Relaxed structures: amorphous SiO2/HfO2 with an oxide layer of 75% Ba and 25% Be

Each slab has the added oxide between SiO2 below and HfO2 above. Learned potentials melted, quenched and relaxed it. DFT then relaxed only its middle, for up to 12 steps.

A slab (Ba6Be2Hf24O104Si24), relaxed in r2SCAN:
160
Lattice="10.5 0 0 0 10.5 0 0 0 29" pbc="T T F"
O 3.771 7.743 5.117
O 9.585 5.311 5.22
O 9.465 2.635 5.343
O 9.933 0.17 5.395
O 1.26 6.575 5.394
O 5.697 9.625 5.397
O 1.648 9.165 5.495
O 7.476 1.032 5.758
Si 2.315 7.725 5.813
O 9.752 8.157 5.773
O 6.062 6.858 5.888
Si 5.131 8.196 5.904
Si 10.224 6.617 5.958
Si 9.016 1.282 6.111
O 4.958 1.707 6.094
Si 9.757 3.975 6.148
Si 0.182 9.459 6.111
Si 6.038 0.501 6.22
O 5.662 4.224 6.462
O 0.708 3.971 6.865
Si 4.71 3.021 7.032
O 3.136 3.356 7.06
Si 5.891 5.716 7.062
O 8.655 4.036 7.337
O 2.402 7.455 7.423
O 9.818 6.382 7.53
O 4.741 8.423 7.474
O 9.345 1.273 7.732
O 0.458 9.829 7.687
O 6.136 0.165 7.78
Si 1.774 3.389 7.931
O 4.539 5.926 7.954
O 7.151 5.95 8.051
Si 8.667 5.42 8.171
Si 3.788 7.325 8.23
O 1.317 1.88 8.361
Si 0.189 0.711 8.52
O 5.104 2.772 8.576
O 1.75 4.29 9.264
Si 6.022 10.333 9.335
O 4.462 10.001 9.651
O 8.781 5.408 9.764
O 3.774 7.477 9.822
O 7.058 9.181 9.774
O 0.166 0.401 10.133
Si 5.692 2.625 10.082
O 6.316 1.143 10.237
O 7.027 3.546 10.323
O 9.991 3.455 10.568
Si 3.715 8.909 10.553
O 2.135 9.199 10.596
Si 0.918 4.39 10.671
Si 8.463 4.216 10.788
O 9.23 7.926 10.765
O 4.436 2.798 11.142
O 0.608 5.864 11.113
Si 7.944 8.786 11.102
Si 1.313 10.407 11.214
Be 10.21 7.02 11.52
O 2.311 1.126 11.585
O 1.863 3.619 11.782
O 6.868 7.827 12.018
O 4.368 8.917 12.014
O 8.205 10.109 11.993
Si 3.072 2.53 12.053
O 8.389 4.414 12.361
Ba 9.697 1.848 12.576
O 0.552 9.91 12.558
Si 5.631 8.445 12.904
O 10.204 7.349 13.089
Be 7.798 10.18 13.512
O 3.401 2.506 13.623
Si 0.035 8.806 13.693
O 6.261 9.665 13.749
O 5.041 7.307 13.899
Ba 7.929 6.175 14.018
O 7.999 1.131 14.235
O 9.135 9.373 14.367
Ba 5.405 1.267 14.934
O 1.154 8.666 14.863
O 0.628 1.078 15.156
Hf 4.502 7.909 15.739
O 3.68 9.705 15.747
Hf 9.239 0.544 15.791
Ba 1.938 3.248 15.788
O 9.484 4.67 15.831
O 6.484 7.91 16.057
Hf 1.669 10.084 16.343
O 3.445 6.405 16.483
O 7.346 0.275 16.724
Ba 0.011 7.082 16.84
O 10.246 9.74 16.901
O 9.237 2.193 17.038
Si 9.249 3.829 17.184
O 1.954 1.24 17.631
O 5.357 2.529 17.632
Hf 6.809 9.041 17.599
O 1.944 8.57 17.84
O 7.802 3.924 17.916
O 4.895 8.118 18.089
O 10.439 4.419 18.197
O 8.435 8.116 18.234
Hf 7.219 1.82 18.299
O 2.905 4.28 18.329
Hf 3.589 6.391 18.464
O 5.785 0.057 18.72
O 5.139 5.332 19.143
O 8.268 0.498 19.32
Hf 4.742 3.385 19.273
O 1.668 6.291 19.298
Hf 1.619 1.126 19.56
Hf 1.389 4.284 19.638
O 0.303 10.137 19.712
Ba 7.664 5.596 19.761
Hf 1.589 8.48 19.783
Hf 4.848 9.298 19.856
Hf 8.874 9.273 19.873
O 3.026 10.213 19.937
O 6.515 2.705 20.069
O 0.303 2.606 20.165
O 3.064 2.63 20.239
O 3.48 7.706 20.272
O 10.241 7.747 20.34
O 6.806 8.332 20.256
O 1.552 3.969 21.925
O 5.058 3.968 21.919
O 8.556 3.969 21.922
O 1.557 9.219 21.935
O 5.059 9.22 21.935
O 8.561 9.223 21.936
O 1.557 1.442 22.122
O 5.057 1.44 22.122
O 8.557 1.441 22.129
O 1.559 6.693 22.123
O 5.058 6.694 22.118
O 8.558 6.696 22.123
Hf 3.307 2.558 22.405
Hf 6.807 2.556 22.407
Hf 10.306 2.559 22.411
Hf 3.309 7.811 22.416
Hf 6.808 7.811 22.415
Hf 10.309 7.812 22.417
Hf 1.557 5.222 23.509
Hf 5.057 5.221 23.503
Hf 8.556 5.22 23.507
Hf 1.557 10.476 23.518
Hf 5.056 10.475 23.518
Hf 8.557 10.473 23.522
O 3.307 1.125 23.939
O 6.804 1.122 23.943
O 10.308 1.124 23.943
O 3.308 3.929 23.874
O 6.806 3.927 23.876
O 10.303 3.929 23.882
O 3.309 6.369 23.937
O 6.805 6.368 23.936
O 10.307 6.369 23.937
O 3.307 9.181 23.889
O 6.809 9.179 23.891
O 10.31 9.181 23.892

A slab (Ba6Be2Hf24O104Si24), relaxed in r2SCAN:
160
Lattice="10.5 0 0 0 10.5 0 0 0 29" pbc="T T F"
O 0.125 0.099 5.091
O 0.422 7.996 5.149
O 2.744 9.601 5.298
O 8.546 9.056 5.395
O 8.246 1.367 5.515
Si 1.164 9.407 5.557
O 7.656 3.997 5.7
O 8.871 6.288 5.658
Si 9.131 0.048 5.798
Si 9.46 7.758 5.878
O 4.395 0.877 6.248
O 6.388 6.367 6.235
O 4.925 8.612 6.313
Si 7.702 5.45 6.434
Si 7.792 2.586 6.505
Si 3.871 9.848 6.483
O 3.899 6.18 6.955
Si 5.206 7.167 6.996
O 3.931 3.467 7.059
O 6.352 2.299 7.159
O 1.158 9.436 7.168
Si 4.771 2.083 7.291
O 9.299 10.493 7.427
O 9.624 7.905 7.514
O 8.867 2.793 7.716
Si 3.706 4.853 7.891
O 7.91 5.144 8.04
Si 10.282 9.322 7.975
O 3.472 9.816 8.07
O 2.251 5.004 8.59
O 5.641 7.363 8.561
O 4.45 1.598 8.804
Si 8.786 3.986 8.827
O 4.911 4.875 8.986
O 10.247 4.606 9.145
O 10.278 9.275 9.546
Si 3.146 10.002 9.648
Si 1.095 5.289 9.695
Si 5.524 6.191 9.697
O 0.951 6.909 9.804
O 1.723 0.261 9.945
O 6.817 1.1 10.139
O 8.312 3.254 10.203
Si 5.196 1.467 10.286
O 2.968 8.526 10.316
O 6.898 5.869 10.451
Si 10.446 7.957 10.477
O 4.348 0.072 10.596
O 9.065 7.22 10.602
O 9.555 0.897 10.733
Si 8.139 1.743 10.845
O 4.533 6.536 10.936
Si 0.527 0.183 11.111
O 1.391 4.834 11.244
O 4.917 2.514 11.419
Si 7.754 6.845 11.438
Si 3.641 7.732 11.539
O 6.95 8.23 11.67
O 0.417 8.937 11.733
O 1.117 0.896 12.381
O 2.484 6.988 12.391
O 7.868 1.916 12.457
O 4.492 8.692 12.507
Si 1.56 5.652 12.689
O 8.094 5.98 12.722
O 0.19 6.557 13.002
Si 6.088 8.706 12.985
Be 0.897 8.073 13.094
Ba 3.573 0.87 13.241
O 6.405 10.294 13.243
Ba 5.713 4.683 13.448
Be 9.323 5.905 13.619
Si 7.02 1.241 13.727
Ba 0.036 2.625 13.867
O 1.993 4.69 13.86
O 6.302 7.69 14.152
O 1.505 8.713 14.23
O 5.808 2.14 14.256
O 9.306 4.979 14.785
O 8.135 1.097 14.899
O 3.602 9.825 15.422
O 4.392 5.382 15.474
Si 2.006 9.495 15.543
O 1.103 0.376 15.573
O 2.394 2.7 15.815
Hf 2.776 4.594 16.212
O 10.075 2.819 16.338
Ba 5.352 7.696 16.432
Ba 4.848 1.525 16.807
Hf 8.417 1.677 16.804
Hf 9.611 4.961 16.772
O 1.039 5.337 16.928
O 1.622 8.628 16.872
Hf 1.149 1.614 17.135
O 7.366 3.274 17.346
O 8.446 6.462 17.51
O 2.748 0.609 17.798
O 9.846 0.591 17.75
O 7.178 0.508 17.885
O 3.523 3.861 17.976
O 3.577 7.124 18.27
O 9.45 3.99 18.546
Hf 1.777 8.058 18.706
O 0.114 7.137 19.12
O 4.905 0.108 19.181
O 6.482 7.871 19.159
O 0.982 1.835 19.301
Hf 7.633 3.877 19.345
Hf 8.539 7.315 19.29
O 5.931 5.171 19.419
O 1.129 9.734 19.647
Hf 2.965 0.359 19.704
O 6.067 2.486 19.673
Hf 4.461 3.829 19.737
Hf 6.694 0.493 19.763
Hf 10.06 0.49 19.765
Ba 0.939 4.531 19.849
Hf 4.789 7.117 19.833
O 8.538 9.426 20.138
O 8.485 1.915 20.239
O 8.422 5.625 20.326
O 3.372 8.794 20.259
O 3.365 2.204 20.393
O 3.455 5.521 20.39
O 4.722 0.344 21.966
O 9.974 0.345 21.978
O 9.973 3.848 21.979
O 4.722 3.851 21.971
O 4.721 7.344 21.968
O 9.975 7.342 21.978
O 2.195 0.344 22.164
O 7.447 0.345 22.168
O 2.193 3.848 22.159
O 7.448 3.846 22.169
O 2.192 7.342 22.165
O 7.446 7.346 22.171
Hf 3.311 2.097 22.446
Hf 3.31 9.093 22.448
Hf 8.564 2.095 22.459
Hf 3.313 5.595 22.451
Hf 8.564 5.597 22.462
Hf 8.562 9.096 22.46
Hf 0.729 0.344 23.559
Hf 5.972 0.344 23.553
Hf 0.73 3.844 23.56
Hf 5.976 3.846 23.556
Hf 0.727 7.343 23.563
Hf 5.972 7.345 23.557
O 4.679 2.096 23.92
O 9.934 2.095 23.933
O 4.678 5.604 23.93
O 9.931 5.601 23.939
O 4.679 9.097 23.921
O 9.935 9.097 23.932
O 1.877 2.097 23.976
O 7.121 2.095 23.98
O 1.876 5.59 23.983
O 7.12 5.594 23.984
O 1.877 9.092 23.981
O 7.121 9.096 23.984

A slab (Ba6Be2Hf24O104Si24), relaxed in r2SCAN:
160
Lattice="10.5 0 0 0 10.5 0 0 0 29" pbc="T T F"
O 7.008 1.477 5.128
O 7.602 4.289 5.161
O 7.91 9.407 5.213
O 3.692 1.853 5.328
O 3.615 4.779 5.429
O 8.846 6.849 5.386
O 2.352 7.379 5.504
O 5.194 10.15 5.532
O 0.074 8.82 5.737
O 2.514 9.981 5.83
Si 6.789 10.482 5.772
Si 7.038 2.917 5.898
Si 9.007 8.393 5.939
Si 7.943 5.652 6.033
Si 3.836 0.393 6.082
Si 3.943 3.288 6.083
Si 1.629 8.667 6.224
Si 2.973 6.073 6.251
O 6.534 6.389 6.346
O 5.534 3.272 6.439
O 1.665 5.462 7.002
O 8.116 2.613 7.064
O 2.869 3.189 7.312
O 4.109 6.675 7.257
O 8.678 5.124 7.397
O 6.96 10.434 7.393
O 8.649 8.45 7.537
O 0.127 3.354 7.616
O 3.984 0.674 7.688
Si 5.672 6.67 7.677
Si 1.584 4.051 7.78
Si 9.042 3.619 7.912
O 1.655 8.47 7.851
Si 7.398 9.168 8.313
O 6.181 8.06 8.373
O 5.913 5.393 8.645
Si 3.401 0.645 9.208
Si 1.353 9.001 9.325
O 2.146 1.665 9.368
O 1.811 4.246 9.393
O 8.872 3.279 9.479
O 0.086 10.039 9.482
O 2.762 9.721 9.743
O 7.909 9.683 9.746
O 4.561 1.082 10.233
O 1.004 7.715 10.247
Si 1.928 2.943 10.344
O 5.392 3.563 10.285
Si 5.603 5.189 10.266
Si 9.297 10.074 10.486
Si 9.439 2.697 10.864
O 4.46 6.078 10.863
O 9.063 1.1 11.099
O 0.522 2.778 11.121
O 6.996 5.417 11.124
Si 4.696 2.433 11.175
O 9.408 6.257 11.354
O 3.105 2.911 11.455
Si 10.499 7.474 11.516
O 9.589 8.917 11.605
O 8.772 3.664 12.004
Si 8.288 5.277 12.029
Ba 3.529 7.814 12.464
O 5.35 2.114 12.57
O 0.785 7.273 12.851
O 8.043 5.593 13.624
Ba 7.552 1.969 13.786
O 5.175 9.327 13.791
O 1.934 9.771 13.918
Ba 3.353 1.297 14.142
Ba 9.384 8.102 14.347
O 7.749 10.057 14.504
Si 6.168 9.809 14.932
O 2.939 7.522 15.101
Si 2.265 8.953 15.242
O 5.66 0.866 15.351
O 6.182 3.673 15.423
Hf 7.46 5.189 15.582
O 0.775 8.737 16.09
O 6.311 9.005 16.332
O 3.109 9.911 16.294
O 8.951 3.94 16.375
O 6.106 6.365 16.357
Ba 3.58 5.504 16.541
O 3.47 2.498 16.619
O 8.864 6.384 16.595
Hf 5.527 2.306 16.738
O 0.903 6.137 16.743
Be 10.033 5.17 16.851
Be 5.995 7.734 17.153
Si 0.886 7.64 17.295
O 7.355 1.86 17.444
Ba 8.398 9.972 17.593
O 4.983 3.792 18.244
O 4.726 8.136 18.206
Hf 3.48 9.782 18.206
O 9.931 1.453 18.294
O 10.111 7.868 18.327
O 4.82 0.949 18.38
O 10.024 4.737 18.446
O 1.979 8.239 18.405
Hf 8.636 3.025 18.454
O 2.261 4.342 18.513
O 7.12 7.669 18.545
Hf 8.585 6.391 18.631
Hf 3.16 2.598 18.693
O 2.129 0.665 18.845
O 7.415 4.805 18.825
O 7.027 2.576 19.935
O 6.917 9.877 19.892
Hf 0.443 1.168 19.954
Hf 5.82 4.3 19.964
Hf 0.909 4.493 19.978
Hf 5.716 8.163 19.956
Hf 5.877 0.98 20.16
Hf 0.637 7.901 20.179
O 1.726 2.688 20.258
O 1.639 6.276 20.349
O 4.427 2.721 20.431
O 9.691 2.889 20.372
O 5.19 6.224 20.382
O 9.525 6.552 20.42
O 4.324 9.715 20.351
O 10.262 9.79 20.409
O 2.617 1.041 22.021
O 7.867 1.024 22.02
O 2.617 4.535 22.014
O 7.867 4.525 22.015
O 2.616 8.043 22.018
O 7.867 8.027 22.018
O 5.146 1.032 22.214
O 10.396 1.034 22.216
O 5.146 4.532 22.21
O 10.396 4.532 22.216
O 5.146 8.035 22.212
O 10.394 8.037 22.218
Hf 4.031 2.783 22.499
Hf 9.282 2.781 22.502
Hf 4.034 6.284 22.496
Hf 9.284 6.281 22.501
Hf 4.029 9.784 22.503
Hf 9.28 9.784 22.505
Hf 1.367 1.037 23.608
Hf 6.615 1.027 23.605
Hf 1.371 4.534 23.603
Hf 6.619 4.527 23.6
Hf 1.369 8.037 23.605
Hf 6.617 8.027 23.603
O 0.221 2.786 24.032
O 2.664 2.79 23.976
O 5.47 2.78 24.027
O 7.911 2.775 23.973
O 0.226 6.286 24.027
O 2.667 6.287 23.968
O 5.473 6.28 24.024
O 7.916 6.271 23.973
O 0.219 9.789 24.034
O 2.662 9.788 23.978
O 5.469 9.78 24.031
O 7.911 9.772 23.979

A slab (Ba6Be2Hf24O104Si24), relaxed in r2SCAN:
160
Lattice="10.5 0 0 0 10.5 0 0 0 29" pbc="T T F"
O 0.666 5.363 5.097
O 9.705 2.914 5.179
O 4.953 0.424 5.537
O 2.442 7.147 5.466
O 10.183 0.298 5.606
O 7.594 1.298 5.617
O 0.193 8.203 5.703
O 2.316 9.972 5.703
Si 10.303 4.247 5.912
O 4.221 5.457 5.945
Si 0.956 6.766 5.92
Si 9.18 1.547 5.955
O 5.508 2.968 6.073
Si 6.073 1.426 6.219
O 6.653 5.391 6.21
O 4.506 8.368 6.165
Si 0.749 9.684 6.169
Si 3.874 9.891 6.24
O 9.153 5.271 6.371
Si 3.725 6.947 6.402
Si 5.353 4.503 6.59
O 0.578 3.699 7.233
Si 7.882 5.614 7.216
O 0.909 6.389 7.519
O 9.308 1.839 7.554
O 6.154 0.969 7.785
O 0.769 9.697 7.802
O 3.804 10.355 7.804
O 7.91 7.113 7.866
O 3.369 6.848 7.999
O 5.13 4.514 8.211
Si 10.492 2.656 8.329
O 7.689 4.542 8.437
O 1.204 1.643 8.707
Si 2.011 6.292 8.705
Si 4.909 0.551 8.754
Si 0.739 0.136 9.143
Si 6.327 4.669 9.312
O 1.545 4.932 9.444
Si 8.087 6.859 9.529
O 9.914 3.423 9.608
O 4.227 1.694 9.704
O 5.497 9.933 9.77
O 9.783 0.451 9.872
O 1.875 7.345 9.925
O 9.453 5.976 9.964
O 6.674 6.123 10.001
Si 0.079 4.791 10.182
O 1.646 9.928 10.278
O 8.037 8.202 10.413
O 6.193 3.63 10.471
Si 1.43 8.468 10.989
O 4.469 7.92 11.225
O 10.376 8.25 11.226
Si 9.274 1.042 11.312
Si 3.953 1.59 11.319
O 7.871 1.822 11.266
Si 5.088 9.401 11.267
O 2.571 2.403 11.687
O 0.543 4.387 11.687
Si 8.906 8.615 11.727
O 3.932 0.031 11.774
Si 6.707 2.856 11.809
Be 3.393 7.241 12.028
O 10.472 1.843 12.077
O 5.267 2.114 12.186
O 9.013 10.19 12.194
Si 1.137 2.955 12.291
O 6.285 9.393 12.315
O 2.167 8.164 12.387
O 3.613 5.832 12.599
Ba 6.276 6.526 12.899
O 7.227 3.77 12.98
O 8.565 7.947 13.145
O 1.382 3.393 13.827
Hf 2.641 5.047 14.057
Be 1.88 8.352 14.109
Ba 5.696 0.131 14.371
Hf 9.159 9.51 14.47
O 1.778 6.666 14.638
O 0.541 9.164 14.553
O 8.365 0.766 14.797
O 3.19 8.974 14.761
O 4.014 3.969 14.997
Ba 8.537 3.363 15.233
O 5.788 8.069 15.245
O 6.683 5.598 15.289
O 8.579 8.542 16.091
Hf 5.279 4.706 16.407
Hf 4.022 8.338 16.369
Ba 2.771 1.798 16.525
Hf 7.122 7.218 16.509
Ba 0.37 7.212 16.683
O 3.808 6.14 16.854
O 4.6 10.305 16.886
O 8.717 5.887 16.974
O 6.74 3.495 17.33
O 1.578 3.969 17.637
O 4.226 3.557 17.726
O 2.489 8.659 17.692
O 5.829 8.297 17.888
O 6.2 5.857 17.979
O 9.494 3.288 18.06
Hf 7.997 4.795 18.512
Si 0.505 3.317 18.668
Hf 3.089 5.151 18.653
O 6.487 1.153 18.817
O 1.011 1.693 18.783
Hf 5.306 10.13 18.805
O 1.476 6.351 18.928
O 3.908 1.314 19.191
Hf 5.488 2.862 19.231
Ba 8.865 0.937 19.527
O 3.999 6.79 19.587
Hf 2.292 8.004 19.555
Hf 6.11 7.22 19.703
O 7.804 6.303 19.813
O 7.184 3.635 20.027
O 6.876 9.134 19.991
O 0.927 9.617 19.993
Hf 2.243 0.794 20.098
O 0.514 3.901 20.132
O 3.965 4.003 20.122
O 3.737 9.51 20.113
O 5.658 2.487 21.749
O 9.156 2.491 21.748
O 2.163 7.74 21.736
O 5.658 7.739 21.747
O 9.157 7.741 21.739
O 2.155 2.49 21.754
O 2.163 5.015 21.938
O 5.66 5.015 21.939
O 9.161 5.019 21.937
O 2.161 10.27 21.933
O 5.662 10.266 21.945
O 9.159 10.269 21.94
Hf 0.409 3.903 22.233
Hf 3.911 3.9 22.232
Hf 7.411 3.901 22.228
Hf 0.41 9.156 22.218
Hf 3.91 9.152 22.224
Hf 7.411 9.153 22.23
Hf 2.159 1.235 23.334
Hf 5.661 1.238 23.334
Hf 9.161 1.24 23.332
Hf 2.163 6.492 23.322
Hf 5.662 6.486 23.329
Hf 9.162 6.491 23.325
O 0.412 0.092 23.75
O 0.404 2.536 23.71
O 3.91 2.532 23.708
O 7.408 2.532 23.703
O 0.412 7.787 23.689
O 3.905 7.784 23.699
O 7.414 7.781 23.702
O 3.907 0.089 23.753
O 7.413 0.09 23.761
O 0.412 5.346 23.752
O 3.913 5.341 23.754
O 7.412 5.34 23.753

A slab (Ba6Be2Hf24O104Si24), relaxed in r2SCAN:
160
Lattice="10.5 0 0 0 10.5 0 0 0 30" pbc="T T F"
O 6.724 8.22 5.442
O 9.567 7.525 5.463
O 1.742 6.793 5.919
O 4.538 7.1 5.963
Si 8.147 7.855 6.231
Si 0.199 6.823 6.441
Si 5.357 8.448 6.38
O 7.968 3.675 6.612
O 10.166 5.298 6.691
Si 3.17 6.574 6.691
O 4.016 9.436 6.722
O 6.979 1.038 6.904
O 5.403 3.307 6.892
O 3.407 5.007 6.943
O 8.493 9.266 7.013
O 7.877 6.436 7.076
Si 6.842 2.643 7.24
Si 8.683 5.002 7.297
O 6.141 8.973 7.737
Si 7.304 10.127 7.725
O 0.11 7.643 7.843
Si 4.506 4.257 7.858
O 3.148 7.397 8.096
Si 3.329 9.028 8.171
O 1.824 9.548 8.42
O 6.963 2.756 8.85
O 5.345 5.358 8.772
O 3.683 3.305 8.87
O 8.854 4.557 8.871
Si 0.592 8.653 9.007
O 7.638 0.006 9.251
O 9.391 1.949 9.497
O 4.172 9.455 9.486
O 10.077 9.801 9.491
Si 8.322 3.195 9.627
Si 9.042 0.423 9.94
Si 5.219 5.762 10.329
O 0.835 7.79 10.354
Si 3.949 3.069 10.475
O 4.505 7.145 10.739
O 4.975 1.941 10.825
O 6.752 5.846 10.856
Si 4.423 8.78 10.937
O 4.411 4.578 11.074
O 7.999 3.304 11.196
O 2.542 2.804 11.271
O 8.862 7.31 11.314
O 8.942 0.348 11.564
O 5.918 9.162 11.603
Si 10.438 7.533 11.659
O 3.297 9.244 11.929
Si 7.736 6.379 11.992
O 0.535 6.235 12.361
O 10.364 8.83 12.69
O 0.554 2.435 12.842
Si 2.133 2.825 12.828
Si 7.769 3.711 12.752
O 8.421 5.206 12.859
Si 9.239 10.014 12.908
Ba 5.484 1.256 12.996
O 6.819 7.15 13.124
Si 6.369 8.736 13.128
O 6.274 3.714 13.278
O 2.248 4.4 13.339
O 7.795 9.514 13.453
O 8.589 2.672 13.704
Si 1.284 5.689 13.684
O 2.991 1.911 13.855
Ba 4.626 5.576 14.019
O 9.921 0.443 14.066
Si 10.053 2.09 14.059
Ba 2.513 9.448 14.101
O 2.276 6.822 14.245
O 5.233 9.026 14.177
O 0.228 5.28 14.823
O 0.096 2.66 15.462
Be 10.31 4.17 15.817
O 4.494 6.86 16.485
Ba 7.72 6.522 16.623
Ba 2.57 2.123 16.669
Ba 1.569 6.652 16.797
O 3.215 9.251 16.875
O 3.128 4.59 17.15
O 9.851 4.746 17.127
O 6.013 4.762 17.149
Si 4.564 8.349 17.134
O 6.056 8.983 17.146
Be 4.559 5.398 17.328
O 1.176 3.063 18.792
O 4.356 8.155 18.783
O 1.018 8.313 18.849
O 8.276 8.293 18.785
O 1.109 0.33 18.87
O 4.536 3.011 18.897
O 8.078 3.106 18.876
O 4.588 0.213 18.982
O 8.152 0.296 18.96
O 4.541 5.6 18.991
O 8.04 5.615 18.959
Hf 6.348 4.241 19.128
Hf 9.826 4.289 19.106
O 1.152 5.585 19.07
Hf 6.479 9.59 19.112
Hf 2.788 9.55 19.239
Hf 2.852 4.277 19.294
Hf 9.862 9.53 19.368
Hf 1.104 1.719 20.432
Hf 4.612 1.658 20.447
Hf 8.082 1.739 20.436
Hf 4.58 6.924 20.497
Hf 8.095 6.934 20.458
Hf 1.078 6.959 20.515
O 6.33 8.092 20.47
O 9.876 2.81 20.608
O 2.83 2.806 20.742
O 6.33 2.802 20.669
O 2.817 8.111 20.695
O 9.839 8.114 20.791
O 2.803 0.284 20.885
O 6.372 0.293 20.876
O 9.883 0.301 20.922
O 2.877 5.572 20.947
O 6.319 5.566 20.886
O 9.809 5.566 20.859
O 1.087 1.449 22.589
O 4.598 1.45 22.586
O 8.092 1.456 22.586
O 1.095 6.698 22.581
O 4.59 6.7 22.583
O 8.091 6.703 22.581
O 1.093 4.169 22.777
O 4.591 4.171 22.773
O 8.092 4.176 22.781
O 1.09 9.421 22.778
O 4.591 9.422 22.782
O 8.091 9.426 22.777
Hf 2.841 0.035 23.069
Hf 6.341 0.041 23.071
Hf 9.841 0.041 23.07
Hf 2.842 5.287 23.064
Hf 6.341 5.289 23.063
Hf 9.843 5.287 23.064
Hf 1.091 2.702 24.172
Hf 4.592 2.703 24.168
Hf 8.091 2.703 24.172
Hf 1.09 7.949 24.167
Hf 4.59 7.95 24.17
Hf 8.09 7.953 24.165
O 2.843 1.406 24.538
O 6.345 1.408 24.546
O 9.839 1.407 24.547
O 2.841 6.654 24.539
O 6.34 6.657 24.538
O 9.843 6.657 24.535
O 2.842 3.848 24.594
O 6.339 3.851 24.593
O 9.842 3.85 24.595
O 2.838 9.097 24.597
O 6.341 9.099 24.596
O 9.839 9.098 24.594

A slab (Ba6Be2Hf24O104Si24), relaxed in r2SCAN:
160
Lattice="10.5 0 0 0 10.5 0 0 0 29" pbc="T T F"
O 8.241 4.316 5.075
O 5.349 4.508 5.207
O 0.232 5.026 5.194
O 10.277 2.437 5.596
O 2.716 5.594 5.608
O 0.695 7.567 5.664
Si 9.689 3.949 5.78
O 0.072 10.287 5.843
Si 6.854 4.629 5.889
O 8.18 1.117 6.036
Si 1.188 6.043 6.011
O 2.595 9.152 6.023
Si 3.985 4.705 6.133
O 5.634 1.477 6.256
Si 0.996 9.025 6.331
Si 9.772 1.103 6.394
O 3.477 3.138 6.371
O 6.851 6.189 6.399
O 5.046 8.304 6.836
Si 7.044 1.832 6.951
O 6.988 3.467 7.041
Si 4.295 1.884 7.068
Si 3.743 9.258 7.172
Si 5.669 6.847 7.338
O 3.729 0.395 7.386
O 9.613 4.097 7.407
O 4.532 5.652 7.383
O 0.929 5.877 7.622
O 0.747 9.041 7.941
O 9.845 1.242 8.046
O 7.288 1.22 8.447
Si 10.188 5.199 8.446
O 4.702 2.615 8.453
O 3.22 8.6 8.565
O 8.946 6.193 8.73
O 6.398 7.083 8.764
Si 1.693 8.389 9.141
Si 8.718 1.296 9.203
O 0.484 4.67 9.734
Si 7.677 6.522 9.693
O 1.849 6.895 9.707
O 3.116 4.495 9.82
Si 3.907 3.073 9.867
O 8.496 2.64 10.032
O 9.023 10.49 10.099
O 2.866 1.893 10.313
Si 1.837 5.397 10.322
O 7.521 5.084 10.449
O 1.062 9.2 10.369
O 7.944 7.672 10.81
O 5.05 3.078 11.022
Si 10.34 10.066 10.982
Si 8.244 3.785 11.146
O 0.553 0.953 11.34
Ba 5.273 0.254 11.634
Si 2.065 1.459 11.725
O 9.698 3.864 11.788
O 1.793 5.591 11.916
O 9.883 6.548 12.083
Si 8.846 7.786 12.23
O 9.687 9.221 12.188
O 7.217 3.418 12.331
O 2.968 0.423 12.501
O 1.643 2.815 12.535
Si 5.595 3.591 12.524
Si 0.097 3.203 12.974
Si 0.634 6.041 13.016
O 5.007 4.93 13.068
O 5.303 2.31 13.496
O 7.979 7.836 13.532
O 9.796 2.136 13.81
O 0.356 4.608 13.822
O 5.888 10.372 13.982
O 0.994 7.119 14.081
Ba 5.663 7.253 14.182
Si 5.747 1.287 14.741
Ba 9.209 10.341 15.092
Ba 3.105 4.353 15.308
O 7.055 1.701 15.656
Ba 9.005 3.742 15.738
Be 1.33 7.026 15.662
O 2.927 6.968 15.706
Ba 2.842 9.899 15.793
O 4.604 1.498 15.871
O 5.209 5.623 16.216
O 0.624 8.471 16.309
O 0.481 1.512 16.378
O 4.986 8.417 16.375
O 0.778 5.571 16.487
Be 4.2 6.983 16.553
Hf 5.949 1.749 17.581
O 7.092 3.604 17.681
O 6.794 10.345 17.839
O 4.523 3.37 18.02
O 9.389 10.393 17.993
O 4.303 0.085 18.097
Hf 5.722 5.204 18.138
O 4.168 6.824 18.146
O 9.363 6.924 18.092
O 6.707 7.028 18.123
O 9.883 3.483 18.196
Hf 0.059 8.652 18.179
Hf 0.281 1.466 18.274
Hf 5.521 8.778 18.268
Hf 0.302 5.434 18.375
O 1.444 10.111 18.621
O 1.295 7.278 18.999
O 2.003 1.983 19.195
O 2.036 4.891 19.255
O 7.044 1.78 19.446
Hf 3.106 0.14 19.634
Hf 8.272 3.464 19.563
Hf 8.063 10.458 19.593
Hf 3.354 3.39 19.652
Hf 3.035 6.741 19.706
Hf 8.067 6.99 19.662
O 7.096 5.129 19.752
O 6.916 8.78 19.9
O 4.012 8.7 19.983
O 9.528 1.632 20.074
O 4.431 5.174 20.107
O 9.583 5.234 20.134
O 9.482 8.721 20.082
O 4.337 1.681 20.213
O 3.122 3.449 21.77
O 8.372 3.442 21.77
O 3.121 6.944 21.77
O 8.371 6.946 21.77
O 3.12 10.442 21.768
O 8.37 10.445 21.771
O 0.402 3.443 21.966
O 5.65 3.444 21.968
O 0.4 6.939 21.966
O 5.65 6.945 21.965
O 0.398 10.442 21.966
O 5.651 10.444 21.966
Hf 4.538 1.693 22.25
Hf 9.787 1.694 22.252
Hf 4.536 5.194 22.253
Hf 9.787 5.191 22.253
Hf 4.536 8.695 22.252
Hf 9.786 8.691 22.252
Hf 1.874 3.443 23.356
Hf 7.124 3.443 23.357
Hf 1.874 6.94 23.356
Hf 7.122 6.944 23.355
Hf 1.873 10.441 23.353
Hf 7.124 10.444 23.357
O 3.17 1.695 23.721
O 8.421 1.696 23.728
O 3.17 5.196 23.728
O 8.418 5.194 23.725
O 3.171 8.693 23.727
O 8.421 8.694 23.728
O 0.729 1.693 23.779
O 5.978 1.693 23.782
O 0.727 5.191 23.782
O 5.977 5.195 23.78
O 0.729 8.691 23.776
O 5.979 8.696 23.779
